Relaxed structures: Pm-3m ScAl3(111) on Fd-3m MgCu2(111)

3 cells of ScAl3(111) on 4 of MgCu2(111), with [11-2] along [10-1]; the film is strained by −1.8% and −1.8% in the plane and +0.9% along its normal. The learned potential PET-MAD placed the film on the substrate, for up to three pairs of terminations. DFT then relaxed up to 6 Å on each side of the interface, with the rest of the substrate held and the rest of the film rigid, and the same atoms of each slab alone.

The strained slab of Pm-3m ScAl3(111) alone (45 Al and 15 Sc atoms), relaxed in r2SCAN+rVV10:
60
Lattice="9.8142 0 0 -4.9071 8.4994 0 0 0 23.04" pbc="T T F"
Al 2.449 1.404 6.64
Al 7.356 4.237 6.64
Al 2.449 7.07 6.64
Al 7.353 1.428 6.66
Al 4.926 2.83 6.659
Al 2.446 4.262 6.661
Al 0.018 5.663 6.659
Al -2.462 7.095 6.661
Al -4.889 8.496 6.659
Sc 0.001 2.831 6.819
Sc 4.909 5.664 6.819
Sc 0.001 8.497 6.819
Al 3.254 0.003 9.124
Al 0.836 1.399 9.123
Al 5.734 1.426 9.117
Al 8.161 2.837 9.124
Al 5.743 4.232 9.123
Al 0.827 4.259 9.117
Al 3.254 5.67 9.124
Al -4.08 7.093 9.118
Al 0.836 7.065 9.123
Sc 8.182 0.001 9.187
Sc 3.275 2.833 9.187
Sc -1.632 5.667 9.187
Al 6.546 -0.001 11.518
Al -0.815 1.415 11.521
Al 4.092 1.418 11.525
Al 1.639 2.832 11.518
Sc 6.547 2.832 11.521
Al 4.092 4.248 11.521
Al -0.816 4.251 11.525
Al -3.268 5.665 11.518
Sc 1.639 5.665 11.521
Al -0.815 7.081 11.521
Al 4.091 7.084 11.525
Sc -3.268 8.498 11.521
Sc 0.001 2.831 13.85
Sc 4.908 5.664 13.85
Sc 0.001 8.497 13.85
Al 2.45 1.408 13.916
Al 7.358 1.424 13.915
Al 4.917 2.83 13.914
Al 7.357 4.241 13.916
Al 2.45 4.257 13.915
Al 0.01 5.663 13.914
Al -2.457 7.09 13.915
Al 2.45 7.074 13.916
Al -4.897 8.496 13.914
Sc 8.175 -0.001 16.241
Sc 3.268 2.832 16.241
Sc -1.639 5.665 16.241
Al 3.254 0 16.338
Al 0.826 1.4 16.342
Al 5.732 1.432 16.34
Al 8.161 2.833 16.338
Al 5.733 4.233 16.342
Al 0.825 4.265 16.34
Al 3.254 5.666 16.338
Al -4.082 7.098 16.34
Al 0.826 7.066 16.342

The interface (45 Al, 48 Cu, 24 Mg and 15 Sc atoms), relaxed in r2SCAN+rVV10:
132
Lattice="9.8142 0 0 -4.9071 8.4994 0 0 0 35.84" pbc="T T F"
Cu 2.451 0.022 7.025
Cu 7.358 0.022 7.025
Cu 1.243 2.114 7.026
Cu 3.661 2.115 7.026
Cu 6.15 2.114 7.026
Cu 8.568 2.115 7.026
Cu -0.002 4.271 7.025
Cu 4.905 4.271 7.025
Cu -1.211 6.364 7.026
Cu 1.207 6.364 7.026
Cu 3.696 6.364 7.026
Cu 6.114 6.364 7.026
Mg 2.452 4.248 8.316
Mg 7.36 4.248 8.316
Mg -0.001 8.498 8.316
Mg 4.906 8.498 8.316
Cu -0.001 2.834 8.939
Cu 4.906 2.834 8.939
Cu -2.454 7.084 8.939
Cu 2.453 7.084 8.939
Mg 2.454 1.415 9.441
Mg 7.361 1.415 9.441
Mg 0 5.664 9.441
Mg 4.907 5.664 9.441
Cu 0.001 1.415 10.908
Cu 4.908 1.415 10.908
Cu -1.228 3.543 10.909
Cu 1.23 3.544 10.907
Cu 3.679 3.543 10.909
Cu 6.138 3.544 10.907
Cu -2.453 5.664 10.908
Cu 2.454 5.664 10.908
Cu -3.682 7.793 10.909
Cu -1.223 7.794 10.907
Cu 1.225 7.793 10.909
Cu 3.684 7.794 10.907
Mg 2.458 1.417 12.393
Mg 7.369 1.417 12.403
Mg 0.005 5.669 12.404
Mg 4.914 5.666 12.404
Cu 4.916 0.004 12.903
Cu -2.443 4.248 12.9
Cu 2.459 4.247 12.905
Cu -4.896 8.495 12.907
Mg 0.012 2.833 13.4
Mg 4.913 2.834 13.398
Mg -2.45 7.084 13.4
Mg 2.464 7.082 13.412
Cu 1.266 0.738 14.895
Cu 3.66 0.721 14.888
Cu 6.162 0.738 14.885
Cu 8.584 0.73 14.876
Cu 2.469 2.8 14.892
Cu 7.386 2.824 14.898
Cu -1.205 4.976 14.895
Cu 1.213 4.969 14.891
Cu 3.719 4.958 14.872
Cu 6.13 4.958 14.893
Cu -0.003 7.065 14.873
Cu 4.93 7.059 14.892
Mg 4.937 2.83 16.398
Mg 0.011 2.859 16.405
Mg -2.463 7.086 16.401
Mg 2.468 7.087 16.397
Mg -0.005 0.029 17.014
Mg 2.5 4.253 17.015
Mg 0.003 8.484 17.011
Cu 7.37 1.411 17.068
Mg -2.441 4.261 17.084
Cu 0.023 5.684 17.071
Cu 4.912 5.673 17.066
Cu 2.468 1.428 17.245
Al 8.21 2.754 19.233
Al 5.651 4.275 19.243
Al 0.837 7.046 19.245
Al 3.221 8.486 19.246
Al 3.269 0.006 19.298
Al 0.842 1.429 19.294
Al 3.27 2.808 19.311
Al -1.582 5.707 19.262
Al 3.296 5.71 19.251
Sc 5.728 1.446 19.394
Sc 0.797 4.232 19.392
Sc -4.064 7.068 19.389
Al 1.634 -0.001 21.709
Al 4.088 1.408 21.714
Sc 8.996 1.413 21.698
Al 1.641 2.827 21.712
Al 6.553 2.837 21.708
Al -0.823 4.247 21.708
Sc 4.091 4.239 21.703
Al 1.639 5.665 21.698
Al 6.542 5.657 21.712
Sc -0.822 7.075 21.705
Al 4.093 7.08 21.708
Al 1.637 8.495 21.705
Al 0.001 0 24.087
Sc 2.456 1.414 24.083
Al 7.363 1.415 24.081
Al 0.001 2.83 24.083
Al 4.908 2.833 24.087
Sc -2.451 4.247 24.083
Al 2.456 4.248 24.081
Al 0.001 5.667 24.087
Al 4.909 5.663 24.083
Al -2.451 7.081 24.081
Sc 2.456 7.08 24.083
Al 0.001 8.496 24.083
Sc 5.724 1.413 26.413
Sc 0.817 4.246 26.413
Sc 5.724 7.079 26.413
Al 3.267 0.006 26.478
Al 0.827 1.412 26.477
Al -1.64 2.839 26.478
Al 3.266 2.823 26.479
Al 5.734 4.245 26.477
Al -1.641 5.656 26.479
Al 3.267 5.673 26.478
Al 0.827 7.078 26.477
Al 3.266 8.49 26.479
Sc 8.992 1.415 28.804
Sc 4.085 4.248 28.804
Sc -0.822 7.081 28.804
Al 1.641 0.014 28.902
Al 4.071 1.415 28.901
Al 1.643 2.815 28.905
Al 6.549 2.848 28.902
Al -0.836 4.248 28.901
Al 6.55 5.648 28.905
Al 1.642 5.681 28.902
Al 4.071 7.082 28.901
Al 1.643 8.481 28.905

The interface (45 Al, 48 Cu, 24 Mg and 15 Sc atoms), relaxed in r2SCAN+rVV10:
132
Lattice="9.8142 0 0 -4.9071 8.4994 0 0 0 38.4" pbc="T T F"
Cu 0 2.834 7.677
Cu 4.907 2.834 7.677
Cu -2.454 7.084 7.677
Cu 2.453 7.084 7.677
Mg 2.453 1.415 8.155
Mg 7.36 1.415 8.155
Mg -0.001 5.664 8.155
Mg 4.906 5.664 8.155
Cu -0.006 1.416 9.599
Cu 4.901 1.416 9.599
Cu -1.229 3.545 9.598
Cu 1.226 3.541 9.602
Cu 3.678 3.545 9.598
Cu 6.134 3.541 9.602
Cu -2.459 5.666 9.599
Cu 2.448 5.666 9.599
Cu -3.683 7.794 9.598
Cu -1.227 7.791 9.602
Cu 1.225 7.794 9.598
Cu 3.68 7.791 9.602
Mg 2.453 1.413 11.119
Mg 7.36 1.413 11.119
Mg 0 5.663 11.119
Mg 4.907 5.663 11.119
Cu 0 0.001 11.578
Cu 4.907 0.001 11.578
Cu -2.454 4.25 11.578
Cu 2.453 4.25 11.578
Mg 0.001 2.83 12.092
Mg 4.908 2.83 12.092
Mg -2.453 7.079 12.092
Mg 2.454 7.079 12.092
Cu 2.455 2.818 13.546
Cu 1.218 4.964 13.544
Cu 3.695 4.959 13.543
Cu 1.226 0.702 13.585
Cu 3.688 0.699 13.573
Cu 6.14 0.71 13.595
Cu 8.588 0.708 13.593
Cu 7.36 2.831 13.593
Cu -1.232 4.958 13.574
Cu 6.142 4.959 13.581
Cu -0.001 7.086 13.583
Cu 4.911 7.089 13.573
Mg -0.024 2.819 15.077
Mg 4.936 2.814 15.083
Mg -2.451 7.081 15.123
Mg 2.461 7.118 15.075
Cu 2.478 1.389 15.565
Cu 7.367 1.418 15.636
Cu -0.02 5.663 15.568
Cu 4.928 5.687 15.562
Mg 2.462 4.253 15.827
Mg 4.913 0.001 16.1
Mg -2.441 4.251 16.102
Mg -4.903 8.491 16.096
Cu 1.208 2.103 17.485
Cu 3.72 2.096 17.545
Cu -0.023 4.233 17.545
Cu 4.946 4.236 17.494
Cu 1.239 6.409 17.491
Cu 3.695 6.411 17.534
Cu 7.367 0.015 17.677
Cu 6.157 2.126 17.667
Cu 8.593 2.108 17.674
Cu -3.645 6.383 17.666
Cu -1.234 6.392 17.655
Cu -2.45 8.474 17.659
Mg 2.464 4.249 18.512
Mg 4.908 0.002 19.084
Mg -2.437 4.255 19.083
Mg -4.901 8.49 19.083
Al 2.409 1.487 19.68
Al 0.103 2.819 19.682
Al 4.871 2.93 19.683
Al 4.893 5.577 19.685
Al 0.109 5.676 19.687
Al 2.394 7.01 19.682
Sc 7.361 1.415 21.023
Sc -2.443 7.074 20.989
Sc 2.458 4.244 21.297
Al 4.18 1.272 21.574
Al -0.975 4.239 21.57
Al 4.158 7.191 21.583
Sc 0.819 1.43 22.311
Sc 5.726 4.249 22.333
Sc 0.834 7.083 22.33
Al 8.155 0.052 23.627
Al 5.799 1.422 23.626
Al 3.272 2.838 23.626
Al 8.159 2.763 23.623
Al 0.829 4.243 23.628
Al 3.263 5.65 23.634
Al -1.661 5.726 23.624
Al -4.016 7.088 23.627
Al -1.681 8.435 23.622
Sc 4.093 1.408 25.957
Al 9 1.409 25.955
Al 1.638 2.824 25.957
Al 6.545 2.828 25.961
Sc -0.814 4.241 25.957
Al 4.093 4.242 25.955
Al 1.638 5.661 25.961
Al 6.545 5.657 25.957
Al -0.814 7.075 25.955
Sc 4.093 7.074 25.957
Al -3.269 8.494 25.961
Al 1.638 8.491 25.957
Sc 7.361 1.407 28.287
Sc 2.454 4.24 28.287
Sc -2.453 7.073 28.287
Al 4.904 0 28.352
Al 2.464 1.406 28.351
Al -0.003 2.833 28.352
Al 4.903 2.817 28.353
Al -2.443 4.239 28.351
Al -0.004 5.651 28.353
Al 4.904 5.667 28.352
Al 2.464 7.072 28.351
Al 4.903 8.484 28.353
Sc 0.814 1.409 30.678
Sc 5.722 4.242 30.678
Sc 0.814 7.075 30.678
Al 3.278 0.009 30.776
Al 5.708 1.409 30.775
Al -1.629 2.842 30.776
Al 3.279 2.809 30.779
Al 0.8 4.243 30.775
Al -1.628 5.642 30.779
Al 3.278 5.675 30.776
Al 5.708 7.076 30.775
Al 3.279 8.476 30.779
